Relaxed point defects in BaIrAs3 (I4mm)

Each is one defect in a periodic cell, named by the atoms that it adds and removes. Nearby atoms may have rearranged, and its site needn't be the most stable one. Unless it was free, the lattice is the bulk crystal's, which may come from another functional.

One Ba vacancy (As30Ba9Ir10), relaxed in r2SCAN:
49
Lattice="-9.4381 4.7191 0 -4.7191 -9.4381 0 -9.4381 -4.7191 9.6037" pbc="T T T"
Ba -9.439 -4.721 0.076
Ba -4.715 -4.718 0.074
Ba -9.444 0 0.074
Ba -4.724 0.002 0.071
Ir -11.788 -7.087 1.573
Ir -7.092 -7.067 1.573
Ir -11.791 -2.35 1.574
Ir -7.082 -2.358 1.587
Ir -2.371 -2.37 1.571
As -7.019 -9.438 2.362
As -14.157 -7.015 2.363
As -11.871 -4.719 2.36
As -14.161 -2.421 2.365
As -9.439 -7.08 2.455
As -7.084 -4.719 2.457
As -4.72 -2.369 2.458
As -9.443 -2.346 2.457
As -11.798 -0.002 2.457
As -7.07 0.003 2.459
As -14.156 -4.719 3.823
As -9.409 -9.432 3.854
As -9.469 -4.72 3.923
As -14.162 -0.03 3.854
As -9.441 0.026 3.854
Ba -16.509 -7.068 4.871
Ba -11.79 -7.058 4.876
Ba -11.798 -2.39 4.876
Ba -7.101 -2.371 4.896
Ba -16.52 -2.349 4.877
Ir -14.166 -9.454 6.385
Ir -9.431 -9.419 6.385
Ir -14.142 -4.726 6.376
Ir -14.175 0.004 6.386
Ir -9.441 -4.719 6.458
As -16.526 -9.453 7.245
As -18.887 -7.072 7.248
As -14.144 -7.086 7.248
As -16.511 -4.706 7.248
As -14.166 -11.824 7.327
As -11.798 -9.434 7.25
As -9.436 -7.052 7.324
As -11.772 -4.723 7.326
As -14.159 -2.36 7.252
As -16.545 0.002 7.326
As -16.483 -11.839 8.67
As -21.279 -7.117 8.672
As -16.519 -7.079 8.656
As -11.758 -7.04 8.669
As -16.555 -2.317 8.671
